Relaxed structures from a DFT study of a Si dangling bond (backed by two O and one Si) near the interface of SiO2 on Si(001) (model 2)

They can include metastable forms and reference structures, such as a clean host or a free molecule. Learned potentials proposed many of the starting structures, and made any amorphous part.

A reaction's end (H8O85Si167), relaxed in r2SCAN:
260
Lattice="12.1738 0 0 0 12.1738 0 0.0833 -0.0539 29.9199" pbc="T T T"
H 12.124 8.18 0.056
Si 9.069 6.948 0.211
Si 7.025 10.744 0.538
Si 4.106 5.247 0.668
O 7.852 7.933 0.662
Si 0.932 0.405 0.818
O 8.604 5.576 0.934
H 3.521 1.228 1.129
Si 10.059 3.007 1.092
O 3.867 6.799 1.057
Si 11.166 7.754 1.092
O 2.044 11.42 1.141
Si 4.906 1.756 1.224
Si 0.023 4.094 1.218
Si 10.908 11.64 1.258
Si 7.316 8.84 1.94
O 2.988 9.098 1.884
Si 6.146 0.05 2.212
Si 8.735 4.589 2.235
Si 1.134 2.333 2.296
Si 4.737 3.757 2.37
Si 3.542 7.648 2.414
Si 9.921 1.148 2.482
Si 12.056 6.065 2.462
Si 10.995 9.652 2.466
Si 2.514 10.562 2.453
Si 6.739 4.27 3.535
Si 5.59 7.997 3.506
Si 7.93 0.658 3.634
Si 9.033 9.184 3.62
Si 4.354 11.493 3.614
Si 2.957 3.003 3.68
Si 1.798 6.673 3.703
Si 10.276 5.456 3.822
Si 0.638 10.22 3.828
Si 11.649 1.81 3.874
Si 6.132 6.124 4.897
Si 3.68 1.161 4.974
Si 7.311 2.474 4.99
Si 9.641 7.347 5.045
Si 4.941 9.711 5.016
Si 8.494 10.99 5.016
Si 2.394 4.836 5.051
Si 0.052 12.104 5.128
Si 10.976 3.653 5.158
Si 1.225 8.427 5.167
Si 5.49 1.826 6.349
Si 4.295 5.477 6.308
Si 1.899 0.56 6.417
Si 9.116 3.029 6.425
Si 7.86 6.699 6.405
Si 11.504 7.884 6.433
Si 3.106 9.09 6.403
Si 6.707 10.356 6.404
Si 10.338 11.536 6.401
Si 0.621 4.268 6.487
Si 6.1 0.009 7.738
Si 4.888 3.656 7.716
Si 3.685 7.269 7.746
Si 9.743 1.188 7.761
Si 1.257 2.396 7.77
Si 8.507 4.868 7.764
Si 12.147 6.087 7.818
Si 7.284 8.528 7.768
Si 10.943 9.726 7.78
Si 2.489 10.917 7.774
Si 7.925 0.581 9.111
Si 11.591 1.77 9.114
Si 3.075 3.035 9.115
Si 6.696 4.244 9.125
Si 1.838 6.711 9.122
Si 5.47 7.914 9.133
Si 9.113 9.119 9.123
Si 0.627 10.329 9.114
Si 4.298 11.568 9.121
Si 10.324 5.457 9.155
Si 3.676 1.201 10.493
Si 7.295 2.385 10.469
Si 10.951 3.589 10.458
Si 2.45 4.871 10.457
Si 6.11 6.095 10.474
Si 9.732 7.317 10.488
Si 1.234 8.533 10.507
Si 4.878 9.754 10.493
Si 8.531 10.944 10.492
Si 0.031 12.129 10.512
Si 9.127 2.957 11.812
Si 0.609 4.235 11.782
Si 4.287 5.477 11.813
Si 11.551 7.936 11.85
Si 6.703 10.366 11.847
Si 1.872 0.56 11.876
Si 5.491 1.786 11.873
Si 7.918 6.734 11.852
Si 3.054 9.182 11.868
Si 10.369 11.504 11.869
Si 1.261 2.433 13.143
Si 8.516 4.828 13.083
Si 12.126 6.056 13.112
Si 3.708 7.33 13.137
Si 9.721 1.135 13.213
Si 4.908 3.654 13.178
Si 7.356 8.601 13.229
Si 10.983 9.72 13.317
Si 6.042 12.122 13.273
Si 2.449 10.942 13.353
Si 1.815 6.707 14.343
Si 11.608 1.795 14.456
Si 3.093 3.023 14.51
Si 6.755 4.276 14.511
Si 10.281 5.428 14.463
Si 5.524 7.962 14.53
Si 7.88 0.518 14.601
Si 9.145 9.168 14.709
Si 0.605 10.35 14.749
Si 4.284 11.487 14.771
Si 2.542 4.968 15.692
Si 7.415 2.462 15.833
Si 10.983 3.606 15.78
Si 6.367 6.197 15.813
Si 9.417 7.114 15.874
Si 1.167 8.329 15.9
Si 12.158 0.141 16.021
Si 3.686 1.271 15.98
Si 4.874 9.558 16.164
Si 8.495 10.987 16.165
O 7.881 6.651 16.433
Si 0.61 4.496 16.969
Si 4.234 6.009 17.02
Si 11.519 7.308 17.1
Si 5.6 1.997 17.191
Si 9.358 2.614 17.181
Si 10.108 0.277 17.253
Si 1.8 0.909 17.348
Si 3.165 8.174 17.258
O 12.133 5.876 17.618
Si 6.792 9.952 17.592
O 5.316 3.308 18.111
O 6.169 0.86 18.205
H 2.145 11.952 18.246
O 11.427 8.208 18.446
Si 1.454 2.994 18.52
O 9.133 3.405 18.631
Si 4.267 4.391 18.706
O 2.77 8.39 18.844
O 2.884 3.602 19.044
Si 6.034 11.657 19.022
H 4.903 9.168 19.091
O 9.863 10.164 19.226
O 8.954 7.763 19.276
Si 7.397 8.294 19.341
Si 10.472 11.654 19.414
O 6.395 7.005 19.485
Si 10.302 8.643 19.502
O 4.516 11.591 19.608
O 0.473 2.886 19.809
H 5.167 9.16 19.782
O 12.039 11.664 19.878
O 4.866 4.937 20.103
Si 8.893 3.248 20.229
O 7.046 11.721 20.319
O 7.873 2.017 20.471
Si 2.91 8.308 20.459
Si 5.42 6.361 20.634
O 9.631 0.101 20.66
O 2.292 0.089 20.821
O 7.213 9.047 20.779
H 7.282 10.011 20.816
O 4.123 7.312 20.912
O 11.022 8.635 20.937
Si 3.62 11.33 20.93
Si 8.119 0.532 21.042
O 10.295 2.909 20.953
O 8.233 4.528 20.973
O 3.196 9.783 21.041
O 1.48 7.855 21.055
Si 11.874 2.738 21.211
Si 0.721 12.1 21.197
O 0.097 1.287 21.801
O 11.684 6.351 21.822
Si 12.196 7.88 21.752
O 6.284 5.984 21.96
O 4.514 11.67 22.226
O 0.125 3.831 22.303
Si 7.337 4.796 22.314
O 0.662 10.952 22.307
H 7.943 0.435 22.493
O 6.61 3.404 22.754
Si 12.004 5.265 22.961
O 0.068 8.614 23.206
O 8.253 5.232 23.583
Si 12.21 10.194 23.574
O 4.968 1.554 23.711
O 1.151 5.78 23.715
Si 4.582 -0.008 23.758
O 10.707 10.763 23.791
O 10.822 5.27 24.044
Si 6.106 2.624 24.085
O 3.13 11.92 24.431
Si 9.417 4.781 24.621
O 5.697 11.381 24.608
O 9.52 3.164 24.729
O 7.309 1.829 24.842
O 8.197 10.639 24.756
O 0.957 10.478 24.884
O 3.24 5.231 25.013
O 5.63 6.331 24.966
O 6.32 8.867 24.953
Si 9.715 11.093 25.026
O 5.465 3.72 25.073
O 9.652 0.533 25.247
Si 1.654 5.402 25.188
Si 6.719 10.383 25.338
Si 8.813 1.906 25.451
Si 4.745 5.085 25.499
Si 2.38 10.971 25.496
O 0.985 3.972 25.605
Si 6.05 7.59 25.886
O 3.314 9.704 25.876
O 9.196 5.453 26.08
O 1.274 6.618 26.194
O 10.293 10.168 26.219
O 2.921 2.445 26.555
O 7.378 7.249 26.742
O 0.456 1.552 26.813
Si 1.386 2.904 26.765
O 4.846 7.892 26.924
O 2.146 11.741 26.895
O 8.75 2.231 27.03
O 6.667 10.54 26.969
O 4.727 5.142 27.116
H 3.633 2.643 27.173
Si 8.276 6.021 27.283
Si 3.728 8.99 27.279
O 12.012 8.5 27.493
Si 1.087 7.429 27.585
Si 11.118 9.87 27.566
Si 0.896 0.226 27.671
O 7.304 4.809 27.766
O 11.991 11.21 27.843
O 2.42 8.296 27.926
O 5.435 2.908 28.082
O 1.15 3.688 28.143
Si 5.77 4.501 28.155
O 5.501 0.287 28.267
O 4.419 10.044 28.312
Si 5.832 10.86 28.351
O 9.28 0.149 28.497
Si 8.868 1.717 28.542
O 9.158 6.584 28.525
O 0.916 6.276 28.73
O 9.998 9.781 28.759
Si 5.859 1.665 29.048
O 1.264 0.739 29.167
O 7.453 1.809 29.312
Si 1.309 4.785 29.296
O 9.872 2.647 29.402
O 5.489 5.121 29.612
Si 9.389 11.089 29.583
O 2.879 4.721 29.754

A reaction's end (H8O85Si167), relaxed in r2SCAN:
260
Lattice="12.1738 0 0 0 12.1738 0 0.0833 -0.0539 29.9199" pbc="T T T"
H 12.122 8.179 0.055
Si 9.068 6.949 0.208
Si 7.024 10.745 0.541
Si 4.107 5.247 0.663
O 7.851 7.934 0.659
Si 0.933 0.408 0.817
O 8.602 5.576 0.926
H 3.525 1.23 1.112
Si 10.06 3.007 1.087
O 3.862 6.797 1.053
Si 11.164 7.754 1.091
O 2.043 11.42 1.14
Si 4.91 1.758 1.215
Si 0.023 4.096 1.217
Si 10.908 11.643 1.258
Si 7.314 8.839 1.939
O 2.985 9.098 1.882
Si 6.144 0.053 2.211
Si 8.733 4.589 2.229
Si 1.132 2.334 2.297
Si 4.735 3.757 2.366
Si 3.538 7.648 2.411
Si 9.919 1.15 2.48
Si 12.053 6.066 2.462
Si 10.992 9.654 2.464
Si 2.511 10.562 2.452
Si 6.737 4.27 3.531
Si 5.585 7.997 3.504
Si 7.927 0.66 3.634
Si 9.03 9.186 3.619
Si 4.35 11.495 3.614
Si 2.956 3.003 3.678
Si 1.795 6.674 3.702
Si 10.272 5.456 3.818
Si 0.635 10.221 3.827
Si 11.645 1.811 3.874
Si 6.128 6.123 4.894
Si 3.676 1.162 4.975
Si 7.306 2.476 4.989
Si 2.39 4.836 5.049
Si 9.637 7.347 5.043
Si 4.937 9.711 5.014
Si 8.489 10.991 5.016
Si 0.047 12.105 5.128
Si 10.97 3.654 5.157
Si 1.22 8.428 5.166
Si 5.485 1.827 6.35
Si 4.289 5.477 6.308
Si 1.893 0.561 6.417
Si 9.11 3.032 6.425
Si 7.854 6.701 6.403
Si 11.499 7.885 6.431
Si 3.101 9.091 6.402
Si 6.702 10.357 6.404
Si 10.333 11.537 6.402
Si 0.616 4.268 6.484
Si 6.094 0.009 7.739
Si 4.88 3.657 7.716
Si 3.679 7.269 7.745
Si 9.737 1.191 7.761
Si 1.249 2.396 7.771
Si 8.499 4.871 7.764
Si 12.141 6.087 7.817
Si 7.278 8.528 7.768
Si 10.936 9.726 7.78
Si 2.482 10.917 7.774
Si 7.92 0.581 9.112
Si 11.583 1.776 9.118
Si 3.066 3.035 9.116
Si 6.686 4.247 9.126
Si 1.831 6.712 9.121
Si 5.463 7.915 9.133
Si 9.107 9.117 9.125
Si 0.62 10.33 9.114
Si 4.291 11.569 9.121
Si 10.318 5.458 9.154
Si 3.667 1.201 10.493
Si 7.288 2.388 10.467
Si 10.943 3.597 10.464
Si 2.44 4.871 10.457
Si 6.098 6.097 10.477
Si 9.725 7.314 10.491
Si 1.224 8.533 10.506
Si 4.87 9.754 10.493
Si 8.526 10.943 10.491
Si 12.194 12.131 10.511
Si 9.117 2.958 11.815
Si 0.6 4.247 11.79
Si 4.272 5.48 11.817
Si 6.696 10.365 11.845
Si 1.857 0.563 11.875
Si 5.484 1.789 11.868
Si 7.91 6.728 11.853
Si 11.544 7.936 11.854
Si 3.042 9.184 11.867
Si 10.362 11.5 11.872
Si 1.247 2.438 13.141
Si 8.5 4.823 13.094
Si 12.122 6.068 13.132
Si 3.686 7.333 13.142
Si 9.71 1.132 13.212
Si 4.902 3.655 13.176
Si 7.352 8.597 13.222
Si 10.978 9.718 13.325
Si 6.034 12.125 13.265
Si 2.428 10.942 13.351
Si 1.8 6.736 14.382
Si 11.597 1.791 14.453
Si 3.081 3.035 14.5
Si 6.739 4.265 14.528
Si 10.271 5.426 14.467
Si 5.517 7.955 14.511
Si 7.87 0.515 14.6
Si 9.135 9.163 14.709
Si 4.266 11.498 14.75
Si 0.597 10.343 14.769
Si 2.541 4.978 15.692
Si 10.969 3.597 15.778
Si 6.351 6.199 15.817
Si 7.398 2.442 15.852
Si 9.402 7.109 15.877
Si 12.145 0.14 16.021
Si 3.665 1.28 15.962
Si 1.157 8.345 15.977
Si 4.86 9.567 16.113
Si 8.484 10.981 16.162
O 7.867 6.647 16.436
Si 0.609 4.478 16.95
Si 4.221 6.027 17.032
Si 11.485 7.284 17.137
Si 5.564 1.983 17.197
Si 9.348 2.605 17.188
Si 10.096 0.275 17.256
Si 1.793 0.903 17.344
Si 3.213 8.221 17.29
Si 6.746 9.943 17.544
O 12.123 5.848 17.603
O 5.311 3.323 18.086
O 6.03 0.839 18.245
H 2.161 11.946 18.233
Si 1.454 2.99 18.509
O 11.338 8.079 18.54
O 9.133 3.381 18.645
Si 4.262 4.394 18.701
O 3.014 8.535 18.896
O 2.883 3.597 19.036
Si 6.021 11.598 19.015
O 9.898 10.162 19.181
O 8.835 7.842 19.41
Si 7.281 8.379 19.358
Si 10.482 11.653 19.413
O 6.263 7.1 19.501
Si 10.238 8.64 19.56
O 4.526 11.378 19.618
O 0.467 2.908 19.793
O 12.054 11.676 19.866
O 4.865 4.928 20.103
Si 8.898 3.213 20.244
O 7.059 11.694 20.262
O 7.888 1.979 20.491
Si 2.95 8.333 20.504
H 7.036 9.213 20.551
O 9.641 0.063 20.675
Si 5.381 6.354 20.658
O 2.323 0.027 20.808
O 1.451 7.915 20.94
Si 8.109 0.471 21.027
O 10.306 2.88 20.962
O 8.241 4.501 20.98
O 4.079 7.269 20.999
O 10.988 8.677 20.985
Si 3.655 11.277 20.971
Si 11.889 2.741 21.204
O 3.251 9.741 21.223
Si 0.747 12.097 21.182
Si 12.205 7.9 21.717
O 0.157 1.299 21.784
O 11.732 6.361 21.781
O 6.296 5.985 21.951
O 4.557 11.737 22.224
O 0.128 3.841 22.295
Si 7.336 4.783 22.308
O 0.649 10.966 22.306
H 7.916 0.361 22.475
O 6.573 3.401 22.729
O 8.595 8.173 22.686
H 9.172 8.934 22.803
Si 12.011 5.283 22.938
O 0.127 8.608 23.186
H 7.854 8.339 23.279
O 8.222 5.18 23.609
Si 12.223 10.183 23.565
O 1.153 5.782 23.713
Si 4.592 0.01 23.77
O 4.967 1.572 23.778
O 10.692 10.695 23.782
O 10.809 5.306 23.999
Si 6.123 2.641 24.088
O 3.132 11.909 24.415
Si 9.431 4.784 24.611
O 5.698 11.379 24.621
O 9.583 3.17 24.734
O 7.351 1.853 24.813
O 8.205 10.649 24.769
O 5.605 6.36 24.949
O 6.362 8.866 24.937
O 0.951 10.488 24.882
O 3.241 5.206 25.012
Si 9.731 11.093 25.029
O 5.51 3.748 25.084
O 9.685 0.534 25.218
Si 1.655 5.396 25.183
Si 8.853 1.914 25.432
Si 6.726 10.392 25.35
Si 4.751 5.096 25.494
Si 2.379 10.975 25.49
O 0.975 3.972 25.602
Si 6.056 7.596 25.884
O 3.309 9.706 25.874
O 9.216 5.451 26.077
O 1.287 6.614 26.192
O 10.304 10.18 26.229
O 2.915 2.451 26.554
O 7.385 7.236 26.725
O 0.452 1.552 26.814
Si 1.379 2.907 26.763
O 4.868 7.926 26.924
O 2.149 11.75 26.886
O 8.774 2.218 27.015
O 6.665 10.526 26.978
O 4.743 5.168 27.112
H 3.625 2.648 27.175
Si 8.289 6.015 27.275
Si 3.729 9.002 27.281
O 12.022 8.5 27.49
Si 1.095 7.426 27.583
Si 11.13 9.87 27.574
Si 0.902 0.229 27.672
O 7.315 4.805 27.764
O 2.43 8.292 27.924
O 12.005 11.207 27.853
O 5.431 2.917 28.075
O 1.142 3.69 28.141
Si 5.777 4.509 28.15
O 5.511 0.294 28.256
O 4.409 10.062 28.315
Si 5.829 10.866 28.359
O 9.278 0.143 28.492
Si 8.877 1.714 28.531
O 9.16 6.588 28.52
O 0.921 6.277 28.729
O 10.005 9.779 28.762
Si 5.864 1.675 29.037
O 1.272 0.743 29.166
O 7.458 1.821 29.292
Si 1.311 4.784 29.295
O 9.881 2.639 29.395
O 5.494 5.126 29.608
Si 9.39 11.088 29.584
O 2.884 4.718 29.744

A reaction's end (H8O85Si167), relaxed in r2SCAN:
260
Lattice="12.1738 0 0 0 12.1738 0 0.0833 -0.0539 29.9199" pbc="T T T"
H 12.109 8.185 0.058
Si 9.059 6.951 0.209
Si 7.025 10.748 0.547
Si 4.094 5.241 0.659
O 7.84 7.936 0.657
Si 0.924 0.412 0.819
O 8.59 5.578 0.929
O 3.84 6.791 1.05
H 3.518 1.226 1.107
Si 10.053 3.009 1.091
Si 11.152 7.756 1.092
O 2.032 11.421 1.136
Si 4.902 1.755 1.213
Si 0.015 4.096 1.22
Si 10.9 11.645 1.26
Si 7.305 8.838 1.939
O 2.971 9.095 1.877
Si 6.136 0.051 2.213
Si 8.721 4.588 2.228
Si 1.121 2.334 2.301
Si 4.724 3.753 2.363
Si 3.524 7.644 2.406
Si 2.5 10.56 2.447
Si 9.908 1.15 2.481
Si 12.041 6.066 2.462
Si 10.979 9.655 2.464
Si 6.724 4.266 3.529
Si 5.572 7.993 3.498
Si 7.917 0.658 3.635
Si 9.018 9.182 3.619
Si 4.339 11.491 3.61
Si 2.946 3.001 3.677
Si 1.783 6.671 3.701
Si 10.259 5.454 3.818
Si 0.624 10.218 3.823
Si 11.633 1.809 3.875
Si 6.112 6.118 4.89
Si 3.663 1.157 4.972
Si 7.292 2.472 4.988
Si 2.377 4.832 5.048
Si 9.623 7.343 5.042
Si 4.923 9.706 5.009
Si 8.476 10.987 5.014
Si 0.035 12.1 5.126
Si 10.955 3.651 5.157
Si 1.207 8.424 5.163
Si 5.471 1.82 6.348
Si 4.275 5.471 6.305
Si 1.88 0.555 6.415
Si 9.094 3.028 6.424
Si 7.838 6.694 6.399
Si 11.486 7.878 6.427
Si 3.089 9.084 6.398
Si 6.688 10.349 6.399
Si 10.321 11.531 6.398
Si 0.602 4.263 6.483
Si 6.079 0 7.734
Si 4.864 3.649 7.713
Si 3.663 7.262 7.743
Si 9.723 1.184 7.755
Si 1.233 2.39 7.768
Si 8.48 4.866 7.764
Si 12.126 6.081 7.814
Si 7.26 8.518 7.763
Si 10.921 9.717 7.775
Si 2.468 10.909 7.769
Si 7.907 0.571 9.103
Si 11.566 1.768 9.113
Si 3.05 3.026 9.113
Si 6.667 4.24 9.125
Si 1.815 6.705 9.118
Si 5.447 7.905 9.131
Si 9.091 9.104 9.116
Si 0.605 10.319 9.106
Si 4.277 11.556 9.117
Si 10.302 5.451 9.151
Si 3.651 1.187 10.485
Si 7.277 2.377 10.456
Si 10.929 3.59 10.46
Si 2.425 4.864 10.453
Si 6.074 6.088 10.481
Si 9.707 7.305 10.487
Si 1.206 8.524 10.504
Si 4.851 9.741 10.493
Si 8.507 10.928 10.48
Si 12.175 12.119 10.499
Si 9.102 2.95 11.808
Si 0.587 4.24 11.786
Si 4.246 5.474 11.825
Si 7.892 6.714 11.849
Si 6.682 10.351 11.839
Si 1.839 0.545 11.863
Si 5.473 1.776 11.85
Si 11.526 7.925 11.851
Si 3.023 9.17 11.869
Si 10.345 11.477 11.855
Si 1.243 2.424 13.122
Si 8.487 4.813 13.094
Si 12.107 6.059 13.129
Si 9.698 1.111 13.184
Si 4.897 3.638 13.159
Si 3.647 7.323 13.161
Si 7.329 8.581 13.218
Si 10.956 9.702 13.323
Si 2.397 10.926 13.346
Si 6.014 12.114 13.251
Si 11.592 1.753 14.414
Si 1.758 6.729 14.416
Si 3.084 3.01 14.48
Si 6.721 4.26 14.523
Si 10.263 5.411 14.465
Si 5.492 7.95 14.509
Si 7.856 0.511 14.574
Si 9.113 9.137 14.707
Si 4.238 11.496 14.73
Si 0.571 10.312 14.777
Si 10.973 3.553 15.73
Si 2.552 4.947 15.667
Si 7.4 2.435 15.835
Si 6.324 6.194 15.816
Si 9.38 7.086 15.889
Si 12.138 0.122 16
Si 3.66 1.268 15.964
Si 1.083 8.325 16.038
Si 4.789 9.566 16.091
Si 8.436 10.967 16.129
O 7.841 6.634 16.438
Si 0.64 4.368 16.9
Si 4.194 6.036 17.02
Si 10.081 0.274 17.216
Si 5.569 2.001 17.184
Si 9.36 2.598 17.157
Si 11.435 7.167 17.206
Si 3.165 8.218 17.287
Si 1.795 0.849 17.351
O 12.146 5.736 17.509
Si 6.63 9.989 17.539
O 5.347 3.383 18.013
H 2.178 11.863 18.198
O 6.021 0.914 18.302
Si 1.49 2.935 18.515
O 9.2 3.393 18.614
H 8.542 10.661 18.591
Si 4.276 4.404 18.676
O 11.207 7.618 18.743
O 2.995 8.547 18.893
O 10.645 10.095 18.929
O 2.931 3.55 18.994
Si 5.959 11.666 19.045
H 8.341 10.691 19.3
Si 10.658 11.667 19.33
O 6.348 7.034 19.441
Si 7.164 8.453 19.376
O 8.783 8.241 19.535
Si 10.346 8.66 19.589
O 4.471 11.436 19.635
O 0.561 2.908 19.844
O 12.159 12.002 19.863
O 4.879 4.928 20.079
Si 8.981 3.197 20.211
O 8.012 1.926 20.423
O 6.946 11.769 20.371
Si 2.961 8.335 20.502
Si 5.422 6.356 20.617
O 9.629 11.988 20.569
O 6.577 9.134 20.742
O 2.39 0.112 20.937
O 10.376 2.83 20.934
O 4.115 7.274 20.945
Si 8.187 0.437 21.005
O 8.304 4.465 20.96
O 1.467 7.901 20.961
H 6.804 10.041 20.981
Si 3.667 11.283 21.025
O 10.999 8.738 21.056
Si 11.955 2.779 21.242
O 3.217 9.754 21.216
Si 0.804 0.042 21.25
O 11.696 6.431 21.843
Si 12.229 7.949 21.759
O 0.24 1.391 21.932
O 6.346 5.965 21.901
O 0.126 3.926 22.296
Si 7.381 4.768 22.276
O 0.612 10.991 22.256
O 4.622 11.65 22.27
H 8.092 0.366 22.464
O 6.635 3.386 22.711
Si 12.013 5.344 22.977
O 0.186 8.659 23.22
O 8.275 5.209 23.56
Si 12.234 10.24 23.561
O 5 1.572 23.725
O 1.165 5.837 23.734
Si 4.633 0.008 23.791
O 10.713 10.753 23.787
Si 6.147 2.639 24.067
O 10.832 5.331 24.06
O 3.167 11.944 24.432
Si 9.436 4.795 24.618
O 9.578 3.182 24.735
O 5.727 11.422 24.688
O 7.36 1.852 24.814
O 8.218 10.652 24.775
O 5.626 6.361 24.944
O 0.967 10.574 24.867
O 5.522 3.753 25.045
O 3.258 5.213 24.994
O 6.335 8.89 24.964
Si 9.74 11.102 25.03
O 9.69 0.544 25.239
Si 1.678 5.415 25.191
Si 8.857 1.921 25.441
Si 6.749 10.395 25.375
Si 4.767 5.097 25.477
Si 2.396 11.013 25.499
O 0.991 3.986 25.591
Si 6.046 7.607 25.883
O 3.296 9.723 25.881
O 9.182 5.463 26.073
O 1.32 6.618 26.22
O 10.319 10.181 26.223
O 2.919 2.479 26.566
O 7.363 7.248 26.748
O 0.456 1.565 26.811
Si 1.378 2.924 26.76
O 4.836 7.908 26.912
O 2.168 11.78 26.901
O 8.771 2.236 27.021
O 6.711 10.524 27.007
O 4.749 5.153 27.095
H 3.621 2.658 27.201
Si 8.27 6.026 27.283
Si 3.726 9.009 27.281
O 12.027 8.505 27.494
Si 1.104 7.438 27.601
Si 11.138 9.878 27.572
Si 0.905 0.245 27.674
O 7.311 4.806 27.776
O 12.016 11.215 27.849
O 2.428 8.316 27.947
O 5.43 2.913 28.076
O 1.114 3.712 28.131
Si 5.772 4.505 28.148
O 5.52 0.291 28.259
O 4.428 10.059 28.308
Si 5.846 10.864 28.365
O 9.278 0.152 28.492
Si 8.876 1.722 28.534
O 9.155 6.591 28.522
O 0.923 6.291 28.75
O 10.011 9.789 28.759
Si 5.866 1.672 29.039
O 1.26 0.761 29.172
O 7.458 1.828 29.3
Si 1.3 4.79 29.297
O 9.881 2.646 29.399
O 5.478 5.127 29.602
Si 9.39 11.094 29.581
O 2.874 4.704 29.74
